Relaxed structures: Pm-3m ScPt3(100) on Fm-3m TiN(100)

5 cells of ScPt3(100) on 9 of TiN(100), with [02-1] along [011]; the film is strained by +1.1% and +1.1% in the plane and −0.9% along its normal. The learned potential PET-MAD placed the film on the substrate, for up to three pairs of terminations. DFT then relaxed up to 6 Å on each side of the interface, with the rest of the substrate held and the rest of the film rigid, and the same atoms of each slab alone.

The interface (54 N, 45 Pt, 15 Sc and 54 Ti atoms), relaxed in r2SCAN+rVV10:
168
Lattice="8.9787 0 0 0 8.9787 0 0 0 35.84" pbc="T T F"
N 0.001 0 6.522
N 2.994 0 6.522
N 5.987 0 6.522
N 0.001 2.993 6.522
N 2.994 2.993 6.522
N 5.987 2.993 6.522
N 0.001 5.985 6.522
N 2.994 5.985 6.522
N 5.987 5.985 6.522
Ti 1.496 1.494 6.704
Ti 4.489 1.494 6.704
Ti 7.482 1.494 6.704
Ti 1.496 4.487 6.704
Ti 4.489 4.487 6.704
Ti 7.482 4.487 6.704
Ti 1.496 7.48 6.704
Ti 4.489 7.48 6.704
Ti 7.482 7.48 6.704
N 1.496 1.495 8.685
N 4.489 1.495 8.685
N 7.482 1.495 8.685
Ti 2.991 2.991 8.705
Ti 5.984 2.991 8.705
Ti 8.976 2.991 8.705
N 1.496 4.488 8.685
N 4.489 4.488 8.685
N 7.482 4.488 8.685
Ti 2.991 5.984 8.705
Ti 5.984 5.984 8.705
Ti 8.976 5.984 8.705
N 1.496 7.481 8.685
N 4.489 7.481 8.685
N 7.482 7.481 8.685
Ti 2.991 8.977 8.705
Ti 5.984 8.977 8.705
Ti 8.976 8.977 8.705
Ti 1.494 1.496 10.786
Ti 4.487 1.496 10.786
Ti 7.48 1.496 10.786
N -0.001 2.992 10.815
N 2.992 2.992 10.815
N 5.985 2.992 10.815
Ti 1.494 4.489 10.786
Ti 4.487 4.489 10.786
Ti 7.48 4.489 10.786
N -0.001 5.984 10.815
N 2.992 5.984 10.815
N 5.985 5.984 10.815
Ti 1.494 7.482 10.786
Ti 4.487 7.482 10.786
Ti 7.48 7.482 10.786
N -0.001 8.977 10.815
N 2.992 8.977 10.815
N 5.985 8.977 10.815
Ti 0.002 0.002 12.915
Ti 2.989 0.003 12.915
Ti 5.985 0.005 12.918
N 1.495 1.496 12.867
N 4.487 1.497 12.88
N 7.481 1.495 12.88
Ti 0.001 2.989 12.915
Ti 2.987 2.99 12.915
Ti 5.983 2.986 12.919
N 1.494 4.488 12.88
N 4.488 4.494 12.904
N 7.475 4.489 12.904
Ti 0.004 5.984 12.919
Ti 2.985 5.986 12.918
Ti 5.984 5.985 12.916
N 1.496 7.482 12.88
N 4.493 7.481 12.905
N 7.48 7.476 12.904
N 2.997 0.004 15.046
Ti 1.494 1.496 14.963
Ti 4.509 1.503 14.991
Ti 7.459 1.486 14.991
N 2.986 2.998 15.046
N 8.971 2.987 15.045
Ti 1.486 4.51 14.991
Ti 4.491 4.518 15.012
Ti 7.451 4.492 15.011
Ti 1.504 7.46 14.991
Ti 4.516 7.477 15.012
Ti 7.475 7.452 15.012
N 0.003 8.972 15.045
N 5.975 2.996 15.074
N 2.995 5.994 15.075
N 5.984 5.984 15.12
N 8.973 5.976 15.074
N 5.993 8.973 15.075
N 1.494 1.496 16.996
N 4.473 1.485 17.036
N 7.495 1.505 17.035
N 1.504 4.474 17.035
N 1.484 7.495 17.035
Ti 3.008 0.082 17.145
Ti 8.959 2.912 17.145
Ti 2.909 3.01 17.144
N 4.467 4.497 17.139
N 7.472 4.467 17.138
N 4.496 7.501 17.14
N 7.501 7.472 17.139
Ti 0.08 8.962 17.145
Ti 6.06 0.026 17.212
Ti 5.909 2.959 17.209
Ti 0.028 5.911 17.208
Ti 2.961 6.061 17.212
Ti 5.985 5.982 17.287
Pt 6.914 4.176 19.364
Pt 4.18 5.043 19.361
Pt 7.78 6.91 19.364
Pt 5.047 7.776 19.361
Pt 5.981 1.487 19.535
Pt 1.491 5.976 19.535
Pt 8.672 0.583 19.604
Pt 3.288 2.389 19.603
Pt 0.587 3.283 19.605
Pt 2.394 8.667 19.602
Pt 5.137 3.329 21.417
Pt 8.628 5.133 21.418
Sc 5.98 5.976 21.368
Pt 3.334 6.817 21.417
Pt 6.822 8.623 21.417
Sc 4.208 0.555 21.463
Pt 1.491 1.485 21.463
Sc 7.751 2.417 21.464
Sc 2.423 4.204 21.463
Sc 0.56 7.746 21.464
Pt 8.656 0.59 23.385
Pt 5.98 1.486 23.403
Pt 3.305 2.382 23.385
Pt 0.595 3.3 23.385
Pt 6.878 4.194 23.402
Pt 4.198 5.078 23.403
Pt 1.491 5.975 23.403
Pt 7.762 6.873 23.402
Pt 5.083 7.757 23.403
Pt 2.387 8.65 23.386
Sc 4.184 0.587 25.341
Pt 1.492 1.486 25.342
Sc 7.775 2.383 25.341
Pt 5.083 3.282 25.342
Sc 2.388 4.179 25.341
Pt 8.675 5.078 25.342
Sc 5.979 5.974 25.341
Pt 3.287 6.874 25.342
Sc 0.592 7.77 25.341
Pt 6.879 8.669 25.342
Pt 8.676 0.589 27.32
Pt 5.981 1.487 27.32
Pt 3.289 2.385 27.32
Pt 0.593 3.283 27.32
Pt 6.881 4.181 27.32
Pt 4.185 5.079 27.32
Pt 1.493 5.977 27.32
Pt 7.776 6.874 27.32
Pt 5.085 7.772 27.32
Pt 2.389 8.67 27.32
Pt 1.491 1.488 29.238
Pt 5.082 3.284 29.238
Pt 8.674 5.079 29.238
Pt 3.286 6.875 29.238
Pt 6.878 8.671 29.238
Sc 4.185 0.588 29.3
Sc 7.776 2.384 29.3
Sc 2.389 4.179 29.3
Sc 5.981 5.975 29.3
Sc 0.594 7.771 29.3

The strained slab of Pm-3m ScPt3(100) alone (45 Pt and 15 Sc atoms), relaxed in r2SCAN+rVV10:
60
Lattice="8.9787 0 0 0 8.9787 0 0 0 23.04" pbc="T T F"
Pt 8.674 0.584 6.659
Pt 5.98 1.482 6.659
Pt 3.287 2.379 6.659
Pt 0.593 3.277 6.659
Pt 6.878 4.175 6.659
Pt 4.185 5.073 6.659
Pt 1.491 5.971 6.659
Pt 7.776 6.869 6.659
Pt 5.082 7.767 6.659
Pt 2.389 8.665 6.659
Sc 4.185 0.584 8.475
Pt 1.49 1.482 8.533
Sc 7.775 2.379 8.475
Pt 5.082 3.277 8.533
Sc 2.389 4.176 8.475
Pt 8.674 5.073 8.533
Sc 5.98 5.971 8.475
Pt 3.286 6.869 8.533
Sc 0.593 7.766 8.475
Pt 6.878 8.665 8.533
Pt 8.674 0.584 10.48
Pt 5.98 1.482 10.48
Pt 3.286 2.38 10.48
Pt 0.592 3.277 10.48
Pt 6.878 4.176 10.48
Pt 4.184 5.073 10.48
Pt 1.491 5.971 10.48
Pt 7.776 6.869 10.48
Pt 5.082 7.767 10.48
Pt 2.388 8.665 10.48
Sc 4.183 0.583 12.424
Pt 1.491 1.482 12.425
Sc 7.775 2.379 12.424
Pt 5.083 3.278 12.425
Sc 2.387 4.175 12.424
Pt 8.674 5.074 12.425
Sc 5.979 5.97 12.424
Pt 3.287 6.869 12.425
Sc 0.592 7.766 12.424
Pt 6.878 8.665 12.425
Pt 8.676 0.585 14.404
Pt 5.98 1.483 14.403
Pt 3.289 2.381 14.404
Pt 0.593 3.279 14.403
Pt 6.88 4.177 14.404
Pt 4.184 5.074 14.403
Pt 1.493 5.972 14.404
Pt 7.776 6.87 14.403
Pt 5.085 7.768 14.404
Pt 2.389 8.666 14.403
Pt 1.49 1.484 16.321
Pt 5.082 3.279 16.321
Pt 8.673 5.075 16.321
Pt 3.286 6.871 16.321
Pt 6.878 8.667 16.321
Sc 4.185 0.584 16.383
Sc 7.776 2.38 16.383
Sc 2.389 4.175 16.383
Sc 5.98 5.971 16.383
Sc 0.593 7.767 16.383

The interface (54 N, 45 Pt, 15 Sc and 54 Ti atoms), relaxed in r2SCAN+rVV10:
168
Lattice="8.9787 0 0 0 8.9787 0 0 0 35.84" pbc="T T F"
N 0.001 0 6.543
N 2.994 0 6.543
N 5.987 0 6.543
N 0.001 2.993 6.543
N 2.994 2.993 6.543
N 5.987 2.993 6.543
N 0.001 5.985 6.543
N 2.994 5.985 6.543
N 5.987 5.985 6.543
Ti 1.496 1.494 6.726
Ti 4.489 1.494 6.726
Ti 7.482 1.494 6.726
Ti 1.496 4.487 6.726
Ti 4.489 4.487 6.726
Ti 7.482 4.487 6.726
Ti 1.496 7.48 6.726
Ti 4.489 7.48 6.726
Ti 7.482 7.48 6.726
N 1.496 1.495 8.707
N 4.489 1.495 8.707
N 7.482 1.495 8.707
Ti 2.991 2.991 8.727
Ti 5.984 2.991 8.727
Ti 8.976 2.991 8.727
N 1.496 4.488 8.707
N 4.489 4.488 8.707
N 7.482 4.488 8.707
Ti 2.991 5.984 8.727
Ti 5.984 5.984 8.727
Ti 8.976 5.984 8.727
N 1.496 7.481 8.707
N 4.489 7.481 8.707
N 7.482 7.481 8.707
Ti 2.991 8.977 8.727
Ti 5.984 8.977 8.727
Ti 8.976 8.977 8.727
Ti 1.494 1.496 10.807
Ti 4.487 1.496 10.807
Ti 7.48 1.496 10.807
N -0.001 2.992 10.836
N 2.992 2.992 10.836
N 5.985 2.992 10.836
Ti 1.494 4.489 10.807
Ti 4.487 4.489 10.807
Ti 7.48 4.489 10.807
N -0.001 5.984 10.836
N 2.992 5.984 10.836
N 5.985 5.984 10.836
Ti 1.494 7.482 10.807
Ti 4.487 7.482 10.807
Ti 7.48 7.482 10.807
N -0.001 8.977 10.836
N 2.992 8.977 10.836
N 5.985 8.977 10.836
Ti 2.991 0 12.921
Ti 8.964 0.001 12.928
N 1.493 1.495 12.892
N 4.487 1.498 12.893
N 7.476 1.502 12.919
Ti 2.993 3.006 12.93
Ti 5.975 2.996 12.94
Ti 8.972 2.982 12.94
N 1.488 4.485 12.918
N 4.494 4.493 12.919
N 7.48 4.489 12.939
Ti 0.008 5.981 12.94
Ti 2.99 5.973 12.928
Ti 5.987 5.994 12.94
N 1.495 7.48 12.893
N 4.489 7.482 12.894
N 7.484 7.475 12.919
Ti 5.997 8.977 12.93
N 2.991 0.001 14.994
Ti 1.448 1.524 14.976
Ti 4.518 1.54 14.976
Ti 7.447 1.482 15.041
Ti 1.508 4.457 15.04
Ti 4.476 4.524 15.043
Ti 7.479 4.488 15.041
Ti 1.466 7.437 14.978
Ti 4.53 7.451 14.979
Ti 7.515 7.492 15.042
N 0.001 0.001 15.066
N 2.994 2.989 15.065
N 5.975 3.015 15.082
N 8.954 2.983 15.08
N 0.008 5.961 15.081
N 2.988 5.988 15.067
N 6.007 5.995 15.083
N 5.98 8.974 15.066
Ti 2.989 0.006 16.94
N 1.515 1.489 17.044
N 4.479 1.474 17.049
N 1.504 7.505 17.046
Ti 8.928 2.876 17.125
Ti 5.871 3.038 17.128
Ti 0.114 5.931 17.127
Ti 6.035 6.097 17.131
N 4.463 7.492 17.051
Ti 5.912 0.009 17.171
N 7.377 1.514 17.228
Ti 2.98 2.924 17.168
N 1.474 4.383 17.224
N 7.481 4.488 17.202
N 4.509 4.592 17.23
Ti 3.002 6.061 17.181
N 7.586 7.457 17.227
Ti 0.07 8.965 17.179
Pt 7.484 4.473 19.3
Sc 6.784 1.646 19.629
Sc 1.326 3.756 19.635
Sc 4.659 5.164 19.626
Sc 8.191 7.292 19.633
Pt 0.379 0.846 19.664
Pt 3.863 2.586 19.656
Pt 2.121 6.33 19.665
Pt 5.614 8.082 19.658
Sc 2.993 8.939 19.964
Pt 8.416 2.735 21.51
Pt 5.755 3.529 21.507
Pt 0.232 5.393 21.511
Pt 6.552 6.19 21.508
Pt 4.842 0.886 21.626
Pt 2.082 1.818 21.628
Pt 2.996 4.458 21.645
Pt 3.911 7.099 21.629
Pt 1.145 8.035 21.631
Pt 7.482 8.953 21.645
Pt 7.483 4.461 23.534
Pt 0.293 0.887 23.558
Sc 6.602 1.796 23.561
Pt 3.911 2.671 23.558
Sc 1.171 3.58 23.561
Sc 4.819 5.34 23.561
Pt 2.079 6.247 23.558
Sc 8.363 7.126 23.562
Pt 5.695 8.034 23.558
Sc 2.995 8.95 23.555
Pt 4.79 0.868 25.501
Pt 2.096 1.767 25.502
Pt 8.382 2.664 25.501
Pt 5.688 3.563 25.502
Pt 2.994 4.46 25.501
Pt 0.3 5.359 25.502
Pt 6.586 6.256 25.501
Pt 3.892 7.154 25.502
Pt 1.198 8.051 25.501
Pt 7.484 8.95 25.502
Pt 0.301 0.868 27.444
Pt 3.892 2.664 27.444
Pt 7.484 4.46 27.444
Pt 2.096 6.256 27.444
Pt 5.688 8.051 27.444
Sc 6.589 1.767 27.508
Sc 1.202 3.563 27.508
Sc 4.794 5.359 27.508
Sc 8.385 7.155 27.508
Sc 2.998 8.95 27.508
Pt 4.793 0.868 29.333
Pt 2.099 1.766 29.333
Pt 8.384 2.663 29.333
Pt 5.69 3.562 29.333
Pt 2.997 4.459 29.333
Pt 0.303 5.357 29.333
Pt 6.588 6.255 29.333
Pt 3.895 7.153 29.333
Pt 1.201 8.05 29.333
Pt 7.486 8.949 29.333

The strained slab of Pm-3m ScPt3(100) alone (45 Pt and 15 Sc atoms), relaxed in r2SCAN+rVV10:
60
Lattice="8.9787 0 0 0 8.9787 0 0 0 23.04" pbc="T T F"
Sc 6.585 1.763 6.716
Sc 1.198 3.558 6.716
Sc 4.79 5.354 6.716
Sc 8.382 7.15 6.716
Sc 2.994 8.946 6.716
Pt 0.301 0.866 6.752
Pt 3.893 2.661 6.752
Pt 7.484 4.457 6.752
Pt 2.097 6.253 6.752
Pt 5.688 8.049 6.752
Pt 4.79 0.865 8.644
Pt 2.097 1.763 8.644
Pt 8.382 2.661 8.644
Pt 5.688 3.559 8.644
Pt 2.994 4.457 8.644
Pt 0.301 5.355 8.644
Pt 6.586 6.253 8.644
Pt 3.892 7.151 8.643
Pt 1.199 8.048 8.644
Pt 7.484 8.946 8.644
Pt 0.301 0.865 10.601
Sc 6.586 1.763 10.601
Pt 3.892 2.661 10.601
Sc 1.199 3.559 10.601
Pt 7.484 4.457 10.601
Sc 4.79 5.355 10.601
Pt 2.097 6.253 10.601
Sc 8.382 7.15 10.601
Pt 5.688 8.048 10.601
Sc 2.994 8.946 10.601
Pt 4.79 0.865 12.548
Pt 2.096 1.764 12.548
Pt 8.382 2.661 12.548
Pt 5.688 3.559 12.548
Pt 2.994 4.456 12.548
Pt 0.3 5.355 12.548
Pt 6.586 6.252 12.548
Pt 3.892 7.151 12.548
Pt 1.198 8.048 12.548
Pt 7.484 8.947 12.548
Pt 0.301 0.865 14.49
Pt 3.892 2.661 14.49
Pt 7.484 4.456 14.49
Pt 2.096 6.252 14.49
Pt 5.688 8.048 14.49
Sc 6.589 1.764 14.554
Sc 1.202 3.56 14.554
Sc 4.794 5.356 14.554
Sc 8.385 7.151 14.554
Sc 2.998 8.947 14.554
Pt 4.793 0.864 16.379
Pt 2.099 1.762 16.38
Pt 8.384 2.66 16.379
Pt 5.69 3.558 16.38
Pt 2.997 4.456 16.379
Pt 0.303 5.354 16.38
Pt 6.588 6.251 16.379
Pt 3.895 7.15 16.38
Pt 1.201 8.047 16.379
Pt 7.486 8.945 16.38
